Relaxed structures from a DFT study of Mo(C6H6)2 adsorbed on Si-terminated tetragonal MoSi2(112) precovered with 15.7 Si per nm²

They can include metastable forms and reference structures, such as a clean host or a free molecule. Learned potentials proposed many of the starting structures, and made any amorphous part.

A slab (C12H12Mo33Si106, net moment 0.4 μB), relaxed in rev-vdW-DF2 with the first 64 atoms held:
163
Lattice="12.8556 0 0 -0.0108 12.8556 0 0 0 30" pbc="T T F"
Si 0.033 0.033 6
Si 6.461 0.033 6
Si 3.244 3.247 6
Si 9.672 3.247 6
Si 0.028 6.461 6
Si 6.456 6.461 6
Si 3.239 9.675 6
Si 9.667 9.675 6
Si 4.03 0.817 6.673
Si 10.458 0.817 6.673
Si 0.814 4.031 6.673
Si 7.242 4.031 6.673
Si 4.025 7.245 6.673
Si 10.453 7.245 6.673
Si 0.808 10.459 6.673
Si 7.236 10.459 6.673
Mo 1.63 1.631 7.321
Mo 8.058 1.631 7.321
Mo 4.841 4.845 7.321
Mo 11.269 4.845 7.321
Mo 1.624 8.059 7.321
Mo 8.052 8.059 7.321
Mo 4.836 11.273 7.321
Mo 11.263 11.273 7.321
Si 5.657 2.445 7.968
Si 12.085 2.445 7.968
Si 2.44 5.659 7.968
Si 8.868 5.659 7.968
Si 5.652 8.873 7.968
Si 12.079 8.873 7.968
Si 2.435 12.087 7.968
Si 8.863 12.087 7.968
Si 0.015 0.015 8.641
Si 6.443 0.015 8.641
Si 3.226 3.229 8.641
Si 9.654 3.229 8.641
Si 0.01 6.443 8.641
Si 6.438 6.443 8.641
Si 3.221 9.657 8.641
Si 9.649 9.657 8.641
Mo 4.042 0.829 9.289
Mo 10.47 0.829 9.289
Mo 0.826 4.043 9.289
Mo 7.253 4.043 9.289
Mo 4.037 7.257 9.289
Mo 10.465 7.257 9.289
Mo 0.82 10.471 9.289
Mo 7.248 10.471 9.289
Si 1.642 1.643 9.937
Si 8.069 1.643 9.937
Si 4.853 4.857 9.937
Si 11.281 4.857 9.937
Si 1.636 8.071 9.937
Si 8.064 8.071 9.937
Si 4.847 11.285 9.937
Si 11.275 11.285 9.937
Si 5.639 2.427 10.609
Si 12.066 2.427 10.609
Si 2.422 5.641 10.609
Si 8.85 5.641 10.609
Si 5.633 8.855 10.609
Si 12.061 8.855 10.609
Si 2.417 12.069 10.609
Si 8.845 12.069 10.609
Mo 6.454 6.437 11.241
Mo 0.047 0.029 11.29
Mo 6.435 0.017 11.291
Mo 3.233 3.238 11.277
Mo 9.672 3.24 11.28
Mo 0 6.458 11.309
Mo 3.223 9.672 11.301
Mo 9.659 9.672 11.33
Si 7.295 4.019 11.81
Si 4.034 0.831 11.891
Si 10.456 0.834 11.93
Si 0.814 4.006 11.86
Si 4.04 7.253 11.87
Si 10.468 7.272 11.905
Si 7.248 10.448 11.877
Si 0.838 10.476 11.929
Si 4.752 4.848 12.513
Si 1.625 8.027 12.541
Si 8.006 7.998 12.527
Si 8.033 1.622 12.583
Si 11.263 4.818 12.627
Si 4.846 11.217 12.623
Si 11.261 11.29 12.635
Si 1.666 1.659 12.654
Mo 5.659 2.459 13.192
Mo 2.378 5.614 13.152
Mo 8.893 5.674 13.248
Mo 5.649 8.752 13.207
Mo 8.749 12.083 13.24
Mo 12.071 2.393 13.27
Mo 12.106 8.905 13.338
Mo 2.475 12.085 13.38
Si 0.074 0.068 13.83
Si 9.559 3.244 13.822
Si 6.367 0.055 13.863
Si 12.81 6.535 13.908
Si 3.288 9.571 13.865
Si 3.142 3.321 13.992
Si 6.65 4.789 14.042
Si 9.575 9.766 13.972
Si 4.475 6.704 14.336
Si 0.635 4.248 14.411
Si 4.018 0.955 14.488
Si 7.076 10.431 14.473
Si 10.362 7.302 14.566
Si 10.618 0.112 14.745
Si 7.263 7.225 14.805
Si 0.469 10.705 14.751
Si 7.438 2.505 15.071
Si 1.387 8.398 15.083
Si 8.074 0.313 15.669
Si 4.817 3.243 15.678
Si 9.613 4.776 15.727
Si 2.206 6.216 15.684
Si 4.992 9.042 15.718
Si 0.381 2.363 15.8
Si 10.835 2.515 15.789
Si 3.467 11.051 15.801
Si 1.964 0.463 15.901
Si 11.008 9.827 15.896
Si 5.931 5.535 16.23
Si 11.755 5.79 16.178
Si 8.624 8.768 16.153
Si 5.654 12.339 16.224
Si 4.164 7.044 16.832
Si 4.13 1.235 16.942
Si 6.753 10.246 16.88
Si 0.487 11.746 16.926
Si 11.037 11.968 16.899
Si 7.656 4.002 16.997
Si 0.81 4.597 16.968
Si 10.617 7.781 17.053
Si 1.801 9.811 17.099
Si 9.633 1.014 17.345
H 7.14 7.003 18.314
H 4.723 4.202 18.531
C 7.108 7.088 19.402
H 5.437 8.487 19.403
C 4.717 4.314 19.617
H 3.085 5.758 19.613
H 8.73 5.666 19.708
H 6.394 2.957 19.914
C 6.147 7.932 20.02
C 3.787 5.194 20.231
C 8.015 6.333 20.193
C 5.661 3.602 20.403
Mo 5.89 5.829 20.89
C 6.096 8.029 21.437
C 3.794 5.358 21.643
C 7.964 6.428 21.611
C 5.668 3.763 21.817
H 5.347 8.663 21.913
H 3.094 6.048 22.116
H 8.646 5.835 22.222
C 7.007 7.278 22.233
H 6.403 3.232 22.424
C 4.732 4.639 22.437
H 6.956 7.337 23.321
H 4.75 4.777 23.519

A slab (C12H12Mo33Si106), relaxed in rev-vdW-DF2 with the first 64 atoms held:
163
Lattice="12.8556 0 0 -0.0108 12.8556 0 0 0 30" pbc="T T F"
Si 0.033 0.033 6
Si 6.461 0.033 6
Si 3.244 3.247 6
Si 9.672 3.247 6
Si 0.028 6.461 6
Si 6.456 6.461 6
Si 3.239 9.675 6
Si 9.667 9.675 6
Si 4.03 0.817 6.673
Si 10.458 0.817 6.673
Si 0.814 4.031 6.673
Si 7.242 4.031 6.673
Si 4.025 7.245 6.673
Si 10.453 7.245 6.673
Si 0.808 10.459 6.673
Si 7.236 10.459 6.673
Mo 1.63 1.631 7.321
Mo 8.058 1.631 7.321
Mo 4.841 4.845 7.321
Mo 11.269 4.845 7.321
Mo 1.624 8.059 7.321
Mo 8.052 8.059 7.321
Mo 4.836 11.273 7.321
Mo 11.263 11.273 7.321
Si 5.657 2.445 7.968
Si 12.085 2.445 7.968
Si 2.44 5.659 7.968
Si 8.868 5.659 7.968
Si 5.652 8.873 7.968
Si 12.079 8.873 7.968
Si 2.435 12.087 7.968
Si 8.863 12.087 7.968
Si 0.015 0.015 8.641
Si 6.443 0.015 8.641
Si 3.226 3.229 8.641
Si 9.654 3.229 8.641
Si 0.01 6.443 8.641
Si 6.438 6.443 8.641
Si 3.221 9.657 8.641
Si 9.649 9.657 8.641
Mo 4.042 0.829 9.289
Mo 10.47 0.829 9.289
Mo 0.826 4.043 9.289
Mo 7.253 4.043 9.289
Mo 4.037 7.257 9.289
Mo 10.465 7.257 9.289
Mo 0.82 10.471 9.289
Mo 7.248 10.471 9.289
Si 1.642 1.643 9.937
Si 8.069 1.643 9.937
Si 4.853 4.857 9.937
Si 11.281 4.857 9.937
Si 1.636 8.071 9.937
Si 8.064 8.071 9.937
Si 4.847 11.285 9.937
Si 11.275 11.285 9.937
Si 5.639 2.427 10.609
Si 12.066 2.427 10.609
Si 2.422 5.641 10.609
Si 8.85 5.641 10.609
Si 5.633 8.855 10.609
Si 12.061 8.855 10.609
Si 2.417 12.069 10.609
Si 8.845 12.069 10.609
Mo 6.456 6.44 11.226
Mo 0.041 0.026 11.3
Mo 6.435 0.016 11.297
Mo 3.239 3.244 11.282
Mo 9.665 3.238 11.28
Mo -0.001 6.456 11.304
Mo 3.222 9.668 11.316
Mo 9.658 9.662 11.321
Si 7.273 4.042 11.839
Si 4.037 0.83 11.894
Si 10.457 0.838 11.936
Si 0.816 4.013 11.857
Si 4.053 7.244 11.873
Si 10.468 7.262 11.897
Si 0.84 10.479 11.938
Si 7.246 10.453 11.875
Si 1.612 8.027 12.538
Si 8.003 7.979 12.515
Si 8.03 1.613 12.57
Si 1.668 1.66 12.649
Si 4.801 4.842 12.558
Si 11.26 4.826 12.619
Si 4.841 11.226 12.627
Si 11.248 11.29 12.614
Mo 5.666 2.45 13.215
Mo 12.075 2.42 13.242
Mo 2.388 5.628 13.155
Mo 8.887 5.645 13.241
Mo 5.664 8.758 13.206
Mo 8.771 12.07 13.213
Mo 12.085 8.902 13.314
Mo 2.47 12.093 13.361
Si 0.044 0.097 13.848
Si 9.56 3.209 13.809
Si 6.388 0.069 13.908
Si -0.005 6.573 13.913
Si 3.298 9.527 13.877
Si 9.588 9.764 13.944
Si 3.124 3.333 13.977
Si 6.769 4.631 14.218
Si 0.649 4.257 14.403
Si 4.464 6.752 14.368
Si 4.001 0.945 14.499
Si 10.313 7.315 14.546
Si 7.15 10.404 14.456
Si 0.452 10.718 14.638
Si 7.22 7.16 14.778
Si 10.568 0.075 14.853
Si 7.429 2.324 15.11
Si 1.395 8.456 15.19
Si 8.126 0.011 15.732
Si 10.872 2.516 15.733
Si 4.742 3.259 15.676
Si 9.635 4.769 15.701
Si 2.209 6.225 15.691
Si 5.117 9.134 15.743
Si 3.419 11.015 15.743
Si 0.391 2.364 15.765
Si 1.898 0.469 15.85
Si 11.004 9.774 15.883
Si 11.786 5.767 16.123
Si 8.602 8.768 16.1
Si 5.377 12.339 16.195
Si 5.889 5.529 16.274
Si 4.17 7.096 16.849
Si 7.1 10.697 16.839
Si 0.462 11.688 16.833
Si 4.012 1.301 16.946
Si 7.644 3.993 16.91
Si 0.812 4.565 16.954
Si 10.565 7.715 17.017
Si 11.019 11.842 17.036
Si 9.711 0.995 17.231
Si 1.855 9.861 17.205
H 0.685 7.532 17.955
H 4.557 10.357 18.117
H 12.26 9.441 18.933
H 2.949 12.1 18.936
C 0.793 7.761 19.018
C 4.196 10.324 19.144
H 2.273 6.2 19.343
H 5.295 8.501 19.587
C 0.053 8.839 19.575
C 3.296 11.317 19.614
C 1.693 7.005 19.797
C 4.632 9.274 19.98
Mo 2.306 9.229 20.122
C 0.166 9.138 20.95
C 2.858 11.296 20.958
C 1.802 7.295 21.183
C 4.212 9.259 21.335
H 2.177 12.061 21.332
H 12.445 9.952 21.39
H 2.485 6.72 21.81
C 1.017 8.335 21.758
C 3.346 10.278 21.825
H 4.546 8.462 22.002
H 1.126 8.564 22.819
H 3.015 10.25 22.864

A slab (C12H12Mo33Si106, net moment 0.4 μB), relaxed in rev-vdW-DF2 with the first 64 atoms held:
163
Lattice="12.8556 0 0 -0.0108 12.8556 0 0 0 30" pbc="T T F"
Si 0.033 0.033 6
Si 6.461 0.033 6
Si 3.244 3.247 6
Si 9.672 3.247 6
Si 0.028 6.461 6
Si 6.456 6.461 6
Si 3.239 9.675 6
Si 9.667 9.675 6
Si 4.03 0.817 6.673
Si 10.458 0.817 6.673
Si 0.814 4.031 6.673
Si 7.242 4.031 6.673
Si 4.025 7.245 6.673
Si 10.453 7.245 6.673
Si 0.808 10.459 6.673
Si 7.236 10.459 6.673
Mo 1.63 1.631 7.321
Mo 8.058 1.631 7.321
Mo 4.841 4.845 7.321
Mo 11.269 4.845 7.321
Mo 1.624 8.059 7.321
Mo 8.052 8.059 7.321
Mo 4.836 11.273 7.321
Mo 11.263 11.273 7.321
Si 5.657 2.445 7.968
Si 12.085 2.445 7.968
Si 2.44 5.659 7.968
Si 8.868 5.659 7.968
Si 5.652 8.873 7.968
Si 12.079 8.873 7.968
Si 2.435 12.087 7.968
Si 8.863 12.087 7.968
Si 0.015 0.015 8.641
Si 6.443 0.015 8.641
Si 3.226 3.229 8.641
Si 9.654 3.229 8.641
Si 0.01 6.443 8.641
Si 6.438 6.443 8.641
Si 3.221 9.657 8.641
Si 9.649 9.657 8.641
Mo 4.042 0.829 9.289
Mo 10.47 0.829 9.289
Mo 0.826 4.043 9.289
Mo 7.253 4.043 9.289
Mo 4.037 7.257 9.289
Mo 10.465 7.257 9.289
Mo 0.82 10.471 9.289
Mo 7.248 10.471 9.289
Si 1.642 1.643 9.937
Si 8.069 1.643 9.937
Si 4.853 4.857 9.937
Si 11.281 4.857 9.937
Si 1.636 8.071 9.937
Si 8.064 8.071 9.937
Si 4.847 11.285 9.937
Si 11.275 11.285 9.937
Si 5.639 2.427 10.609
Si 12.066 2.427 10.609
Si 2.422 5.641 10.609
Si 8.85 5.641 10.609
Si 5.633 8.855 10.609
Si 12.061 8.855 10.609
Si 2.417 12.069 10.609
Si 8.845 12.069 10.609
Mo 6.454 6.437 11.241
Mo 0.047 0.029 11.29
Mo 6.435 0.017 11.291
Mo 3.233 3.238 11.277
Mo 9.672 3.24 11.28
Mo 0 6.458 11.309
Mo 3.223 9.672 11.301
Mo 9.659 9.672 11.33
Si 7.294 4.019 11.81
Si 4.033 0.831 11.891
Si 10.456 0.834 11.93
Si 0.814 4.006 11.86
Si 4.04 7.253 11.87
Si 10.467 7.272 11.905
Si 7.248 10.448 11.877
Si 0.838 10.476 11.929
Si 4.753 4.847 12.514
Si 1.625 8.027 12.541
Si 8.005 7.999 12.527
Si 8.033 1.622 12.583
Si 11.263 4.818 12.627
Si 4.845 11.218 12.623
Si 11.261 11.291 12.635
Si 1.665 1.659 12.654
Mo 5.658 2.459 13.192
Mo 2.378 5.614 13.152
Mo 8.892 5.674 13.248
Mo 5.648 8.752 13.206
Mo 8.75 12.083 13.24
Mo 12.07 2.393 13.27
Mo 12.105 8.905 13.337
Mo 2.474 12.085 13.38
Si 0.074 0.068 13.83
Si 9.558 3.244 13.822
Si 6.367 0.056 13.863
Si 12.81 6.536 13.907
Si 3.288 9.572 13.865
Si 3.141 3.321 13.992
Si 6.651 4.787 14.045
Si 9.576 9.767 13.972
Si 4.473 6.706 14.336
Si 0.635 4.248 14.41
Si 4.016 0.956 14.489
Si 7.076 10.432 14.473
Si 10.361 7.304 14.566
Si 10.617 0.113 14.746
Si 0.469 10.704 14.749
Si 7.261 7.226 14.804
Si 7.436 2.505 15.071
Si 1.388 8.398 15.083
Si 8.075 0.314 15.669
Si 4.814 3.242 15.68
Si 9.614 4.779 15.726
Si 2.205 6.215 15.684
Si 4.993 9.041 15.718
Si 0.382 2.363 15.799
Si 10.835 2.517 15.789
Si 3.469 11.051 15.802
Si 1.964 0.461 15.903
Si 11.007 9.83 15.897
Si 5.928 5.537 16.23
Si 11.757 5.791 16.176
Si 8.626 8.766 16.153
Si 5.654 12.339 16.224
Si 4.16 7.047 16.834
Si 4.13 1.234 16.943
Si 6.754 10.247 16.879
Si 0.49 11.741 16.927
Si 11.041 11.97 16.9
Si 7.654 4.007 16.993
Si 0.809 4.597 16.97
Si 10.621 7.781 17.052
Si 1.807 9.806 17.1
Si 9.635 1.014 17.344
H 6.989 7.138 18.284
H 4.566 4.335 18.528
C 7.018 7.182 19.375
H 8.655 5.755 19.538
H 5.347 8.575 19.518
C 4.626 4.404 19.616
H 6.31 3.031 19.759
H 3.008 5.855 19.765
C 7.966 6.4 20.085
C 6.09 8 20.074
C 5.611 3.658 20.316
C 3.74 5.263 20.318
Mo 5.881 5.864 20.876
C 7.992 6.44 21.506
C 6.116 8.042 21.495
C 5.704 3.762 21.731
C 3.832 5.37 21.733
H 5.394 8.655 22.036
H 8.707 5.826 22.056
C 7.069 7.264 22.211
H 6.47 3.205 22.27
H 3.166 6.042 22.275
C 4.811 4.615 22.44
H 7.077 7.281 23.302
H 4.894 4.711 23.524

A slab (C12H12Mo33Si106), relaxed in rev-vdW-DF2 with the first 64 atoms held:
163
Lattice="12.8556 0 0 -0.0108 12.8556 0 0 0 30" pbc="T T F"
Si 0.033 0.033 6
Si 6.461 0.033 6
Si 3.244 3.247 6
Si 9.672 3.247 6
Si 0.028 6.461 6
Si 6.456 6.461 6
Si 3.239 9.675 6
Si 9.667 9.675 6
Si 4.03 0.817 6.673
Si 10.458 0.817 6.673
Si 0.814 4.031 6.673
Si 7.242 4.031 6.673
Si 4.025 7.245 6.673
Si 10.453 7.245 6.673
Si 0.808 10.459 6.673
Si 7.236 10.459 6.673
Mo 1.63 1.631 7.321
Mo 8.058 1.631 7.321
Mo 4.841 4.845 7.321
Mo 11.269 4.845 7.321
Mo 1.624 8.059 7.321
Mo 8.052 8.059 7.321
Mo 4.836 11.273 7.321
Mo 11.263 11.273 7.321
Si 5.657 2.445 7.968
Si 12.085 2.445 7.968
Si 2.44 5.659 7.968
Si 8.868 5.659 7.968
Si 5.652 8.873 7.968
Si 12.079 8.873 7.968
Si 2.435 12.087 7.968
Si 8.863 12.087 7.968
Si 0.015 0.015 8.641
Si 6.443 0.015 8.641
Si 3.226 3.229 8.641
Si 9.654 3.229 8.641
Si 0.01 6.443 8.641
Si 6.438 6.443 8.641
Si 3.221 9.657 8.641
Si 9.649 9.657 8.641
Mo 4.042 0.829 9.289
Mo 10.47 0.829 9.289
Mo 0.826 4.043 9.289
Mo 7.253 4.043 9.289
Mo 4.037 7.257 9.289
Mo 10.465 7.257 9.289
Mo 0.82 10.471 9.289
Mo 7.248 10.471 9.289
Si 1.642 1.643 9.937
Si 8.069 1.643 9.937
Si 4.853 4.857 9.937
Si 11.281 4.857 9.937
Si 1.636 8.071 9.937
Si 8.064 8.071 9.937
Si 4.847 11.285 9.937
Si 11.275 11.285 9.937
Si 5.639 2.427 10.609
Si 12.066 2.427 10.609
Si 2.422 5.641 10.609
Si 8.85 5.641 10.609
Si 5.633 8.855 10.609
Si 12.061 8.855 10.609
Si 2.417 12.069 10.609
Si 8.845 12.069 10.609
Mo 6.454 6.436 11.244
Mo 0.044 0.026 11.295
Mo 6.434 0.017 11.292
Mo 3.234 3.238 11.277
Mo 9.672 3.241 11.275
Mo 0.001 6.459 11.309
Mo 3.226 9.671 11.297
Mo 9.658 9.673 11.33
Si 7.296 4.016 11.81
Si 4.034 0.829 11.89
Si 10.455 0.837 11.928
Si 0.817 4.008 11.859
Si 4.041 7.253 11.871
Si 10.472 7.274 11.908
Si 7.247 10.449 11.877
Si 0.841 10.475 11.932
Si 4.751 4.848 12.511
Si 1.626 8.027 12.538
Si 8.005 8.001 12.526
Si 8.033 1.625 12.587
Si 11.264 4.817 12.624
Si 4.845 11.219 12.621
Si 11.259 11.286 12.632
Si 1.665 1.661 12.651
Mo 5.66 2.46 13.195
Mo 2.38 5.614 13.158
Mo 8.893 5.677 13.25
Mo 5.648 8.752 13.208
Mo 8.743 12.089 13.244
Mo 12.073 2.398 13.264
Mo 12.106 8.906 13.337
Mo 2.471 12.082 13.374
Si 0.082 0.067 13.832
Si 9.552 3.244 13.82
Si 6.365 0.06 13.863
Si 12.805 6.537 13.908
Si 3.286 9.572 13.858
Si 3.156 3.326 13.999
Si 6.644 4.801 14.035
Si 9.578 9.772 13.984
Si 4.475 6.704 14.341
Si 0.628 4.254 14.408
Si 3.986 0.977 14.483
Si 7.081 10.428 14.475
Si 10.341 7.33 14.564
Si 10.634 0.195 14.676
Si 7.255 7.231 14.805
Si 0.459 10.703 14.797
Si 7.418 2.514 15.099
Si 1.389 8.401 15.069
Si 8.094 0.33 15.678
Si 4.839 3.249 15.701
Si 9.62 4.789 15.71
Si 2.209 6.225 15.691
Si 4.973 9.035 15.717
Si 0.382 2.376 15.802
Si 10.829 2.506 15.78
Si 3.465 11.057 15.787
Si 1.954 0.485 15.911
Si 10.984 9.846 15.919
Si 5.931 5.561 16.241
Si 11.764 5.804 16.158
Si 8.608 8.762 16.169
Si 5.639 12.334 16.198
Si 11.092 12.024 16.835
Si 4.122 1.234 16.936
Si 4.158 7.052 16.859
Si 6.726 10.237 16.876
Si 7.657 4.05 16.995
Si 0.807 4.609 16.971
Si 0.529 11.77 16.984
Si 10.609 7.783 17.056
Si 1.811 9.806 17.092
Si 9.708 0.998 17.369
H 6.895 1.273 18.303
H 10.6 3.793 18.328
H 12.069 1.785 18.556
H 8.166 11.988 18.597
C 7.288 1.003 19.285
C 10.709 3.309 19.301
C 11.534 2.162 19.432
C 8.025 12.66 19.448
Mo 9.367 1.606 20.25
H 6.522 2.803 20.233
H 9.368 4.697 20.308
C 7.08 1.876 20.372
C 10.004 3.817 20.414
H 12.271 0.59 20.75
C 11.648 1.48 20.663
C 8.586 12.323 20.7
H 9.171 11.41 20.816
C 7.599 1.516 21.647
C 10.167 3.178 21.673
C 8.357 0.321 21.81
C 10.966 2.005 21.795
H 7.447 2.178 22.501
H 9.626 3.55 22.544
H 8.777 0.076 22.787
H 11.045 1.503 22.76
